Relaxed structures: P63/mmc Li3P(0001) on P63/mmc WS2(0001)

4 cells of Li3P(0001) on 7 of WS2(0001), with [1-210] along [5-4-10]; the film is strained by −0.7% and −0.7% in the plane and +0.1% along its normal. The learned potential PET-MAD placed the film on the substrate, for up to three pairs of terminations. DFT then relaxed up to 6 Å on each side of the interface, with the rest of the substrate held and the rest of the film rigid, and the same atoms of each slab alone.

The interface (72 Li, 24 P, 56 S and 28 W atoms), relaxed in r2SCAN+rVV10:
180
Lattice="-1.5837 8.2292 0 -6.3348 -5.4861 0 0 0 60.48" pbc="T T F"
S -6.334 -1.83 7.63
S -3.166 -1.83 7.63
S -4.75 0.913 7.63
S -1.583 0.913 7.63
S -6.334 3.656 7.63
S -3.166 3.656 7.63
S -1.583 6.4 7.63
W -6.335 -3.659 9.192
W -4.752 -0.916 9.192
W -1.584 -0.916 9.192
W -6.335 1.827 9.192
W -3.168 1.827 9.192
W -4.752 4.57 9.192
W -1.584 4.57 9.192
S -6.335 -1.829 10.754
S -3.167 -1.829 10.754
S -4.751 0.914 10.754
S -1.584 0.914 10.754
S -6.335 3.657 10.754
S -3.167 3.657 10.754
S -1.584 6.4 10.754
S -6.335 -3.657 13.807
S -4.751 -0.914 13.807
S -1.584 -0.914 13.807
S -6.335 1.829 13.807
S -3.167 1.829 13.807
S -4.751 4.572 13.807
S -1.584 4.572 13.807
W -6.335 -1.829 15.369
W -3.167 -1.829 15.369
W -4.751 0.914 15.369
W -1.584 0.914 15.369
W -6.335 3.657 15.369
W -3.167 3.657 15.369
W -1.584 6.401 15.369
S -6.335 -3.657 16.931
S -4.751 -0.914 16.931
S -1.584 -0.914 16.931
S -6.335 1.829 16.931
S -3.167 1.829 16.931
S -4.751 4.572 16.931
S -1.584 4.572 16.931
S -6.335 -1.829 20.017
S -3.167 -1.829 20.017
S -4.751 0.914 20.017
S -1.584 0.914 20.017
S -6.335 3.657 20.017
S -3.167 3.657 20.017
S -1.584 6.401 20.017
W -6.335 -3.657 21.578
W -4.751 -0.914 21.578
W -1.584 -0.914 21.578
W -6.335 1.829 21.578
W -3.167 1.829 21.578
W -4.751 4.572 21.578
W -1.584 4.572 21.578
S -6.335 -1.829 23.14
S -3.167 -1.829 23.14
S -4.751 0.914 23.14
S -1.584 0.914 23.14
S -6.335 3.657 23.14
S -3.167 3.657 23.14
S -1.584 6.401 23.14
S -6.35 -3.657 26.198
S -4.766 -0.919 26.195
S -1.595 -0.912 26.193
S -6.351 1.83 26.201
S -3.188 1.831 26.192
S -4.768 4.572 26.199
S -1.599 4.573 26.209
W -6.344 -1.835 27.767
W -3.178 -1.827 27.758
W -4.765 0.908 27.757
W -1.604 0.917 27.755
W -6.351 3.659 27.767
W -3.192 3.654 27.766
W -1.599 6.409 27.767
S -6.353 -3.661 29.338
S -4.761 -0.921 29.328
S -1.598 -0.905 29.327
S -6.345 1.831 29.337
S -3.19 1.827 29.325
S -4.77 4.575 29.339
S -1.601 4.572 29.321
Li -4.063 -2.286 31.712
Li -0.899 0.473 31.712
Li -4.892 1.827 31.713
Li -1.69 4.576 31.795
P -2.48 2.297 32.949
P -6.447 3.665 32.948
P -3.284 6.403 32.95
Li -6.441 -2.734 32.977
P -5.661 -0.442 32.951
Li -3.281 0.009 32.993
Li -7.246 1.382 32.98
Li -4.073 4.116 32.964
Li -4.072 -2.289 34.198
Li -0.901 0.466 34.197
Li -4.87 1.841 34.198
Li -1.701 4.577 34.232
Li -5.65 -0.446 35.479
Li -2.489 2.287 35.48
Li -6.448 3.666 35.477
Li -3.287 6.413 35.48
Li -6.45 -2.735 36.703
P -4.075 -2.28 36.731
Li -3.282 0.007 36.714
P -0.907 0.462 36.731
Li -7.241 1.378 36.703
P -4.866 1.834 36.731
Li -4.073 4.122 36.703
P -1.699 4.577 36.741
Li -5.657 -0.449 37.981
Li -2.49 2.294 37.981
Li -6.449 3.666 37.981
Li -3.282 6.409 37.981
Li -4.073 -2.277 39.247
Li -0.906 0.466 39.247
Li -4.865 1.837 39.247
Li -1.698 4.58 39.247
Li -6.449 -2.735 40.5
P -5.657 -0.449 40.5
Li -3.282 0.008 40.5
Li -7.241 1.38 40.5
P -2.49 2.294 40.5
P -6.449 3.666 40.5
Li -4.073 4.123 40.5
P -3.282 6.409 40.5
Li -4.073 -2.277 41.752
Li -0.906 0.466 41.752
Li -4.865 1.837 41.752
Li -1.698 4.58 41.752
Li -5.657 -0.449 43.018
Li -2.49 2.294 43.018
Li -6.449 3.666 43.018
Li -3.282 6.409 43.018
Li -6.449 -2.735 44.271
P -4.073 -2.277 44.271
Li -3.282 0.008 44.271
P -0.906 0.466 44.271
Li -7.241 1.38 44.271
P -4.865 1.837 44.271
Li -4.073 4.123 44.271
P -1.698 4.58 44.271
Li -5.657 -0.449 45.523
Li -2.49 2.294 45.523
Li -6.449 3.666 45.523
Li -3.282 6.409 45.523
Li -4.073 -2.277 46.789
Li -0.906 0.466 46.789
Li -4.865 1.837 46.789
Li -1.698 4.58 46.789
Li -6.449 -2.735 48.042
P -5.657 -0.449 48.042
Li -3.282 0.008 48.042
Li -7.241 1.38 48.042
P -2.49 2.294 48.042
P -6.449 3.666 48.042
Li -4.073 4.123 48.042
P -3.282 6.409 48.042
Li -4.074 -2.279 49.275
Li -0.906 0.464 49.275
Li -4.866 1.835 49.275
Li -1.698 4.578 49.275
Li -5.657 -0.451 50.518
Li -2.489 2.292 50.518
Li -6.449 3.664 50.518
Li -3.281 6.407 50.518
Li -6.449 -2.735 51.685
Li -3.281 0.008 51.685
Li -7.24 1.38 51.685
Li -4.073 4.123 51.685
P -4.072 -2.278 51.8
P -0.905 0.465 51.8
P -4.864 1.837 51.8
P -1.696 4.58 51.8
Li -5.657 -0.448 52.936
Li -2.49 2.295 52.936
Li -6.449 3.667 52.936
Li -3.281 6.41 52.936

The strained slab of P63/mmc Li3P(0001) alone (72 Li and 24 P atoms), relaxed in r2SCAN+rVV10:
96
Lattice="-1.5837 8.2292 0 -6.3348 -5.4861 0 0 0 34.56" pbc="T T F"
Li -4.074 -2.285 6.707
Li -0.909 0.457 6.707
Li -4.869 1.832 6.707
Li -1.704 4.574 6.707
P -5.66 -0.454 7.83
P -2.493 2.289 7.829
P -6.452 3.661 7.829
P -3.285 6.404 7.829
Li -6.453 -2.744 7.922
Li -3.286 -0.001 7.926
Li -7.245 1.371 7.928
Li -4.078 4.114 7.931
Li -4.08 -2.283 9.131
Li -0.91 0.461 9.132
Li -4.87 1.828 9.132
Li -1.7 4.573 9.132
Li -5.661 -0.455 10.371
Li -2.494 2.29 10.37
Li -6.452 3.661 10.37
Li -3.287 6.403 10.37
Li -6.453 -2.738 11.625
P -4.079 -2.284 11.625
Li -3.285 0.006 11.624
P -0.911 0.459 11.625
Li -7.245 1.378 11.623
P -4.87 1.831 11.625
Li -4.077 4.121 11.626
P -1.703 4.573 11.625
Li -5.661 -0.453 12.861
Li -2.494 2.291 12.861
Li -6.453 3.662 12.861
Li -3.286 6.405 12.861
Li -4.078 -2.281 14.127
Li -0.91 0.462 14.127
Li -4.87 1.833 14.127
Li -1.702 4.576 14.127
Li -6.453 -2.738 15.38
P -5.661 -0.453 15.38
Li -3.286 0.005 15.38
Li -7.245 1.376 15.38
P -2.494 2.291 15.38
P -6.453 3.662 15.38
Li -4.078 4.119 15.38
P -3.286 6.405 15.38
Li -4.078 -2.281 16.632
Li -0.91 0.462 16.632
Li -4.87 1.833 16.632
Li -1.702 4.576 16.632
Li -5.661 -0.453 17.898
Li -2.494 2.291 17.898
Li -6.453 3.662 17.898
Li -3.286 6.405 17.898
Li -6.453 -2.738 19.151
P -4.078 -2.281 19.151
Li -3.286 0.005 19.151
P -0.91 0.462 19.151
Li -7.245 1.376 19.151
P -4.87 1.833 19.151
Li -4.078 4.119 19.151
P -1.702 4.576 19.151
Li -5.661 -0.453 20.403
Li -2.494 2.291 20.403
Li -6.453 3.662 20.403
Li -3.286 6.405 20.403
Li -4.078 -2.281 21.669
Li -0.91 0.462 21.669
Li -4.87 1.833 21.669
Li -1.702 4.576 21.669
Li -6.453 -2.738 22.922
P -5.661 -0.453 22.922
Li -3.286 0.005 22.922
Li -7.245 1.376 22.922
P -2.494 2.291 22.922
P -6.453 3.662 22.922
Li -4.078 4.119 22.922
P -3.286 6.405 22.922
Li -4.078 -2.283 24.155
Li -0.911 0.46 24.155
Li -4.87 1.832 24.155
Li -1.703 4.575 24.155
Li -5.661 -0.454 25.398
Li -2.494 2.289 25.398
Li -6.453 3.66 25.398
Li -3.286 6.403 25.398
Li -6.453 -2.738 26.566
Li -3.285 0.005 26.566
Li -7.245 1.376 26.566
Li -4.077 4.119 26.566
P -4.076 -2.281 26.68
P -0.909 0.462 26.68
P -4.868 1.833 26.68
P -1.701 4.576 26.68
Li -5.661 -0.451 27.816
Li -2.494 2.292 27.816
Li -6.453 3.663 27.816
Li -3.286 6.406 27.816
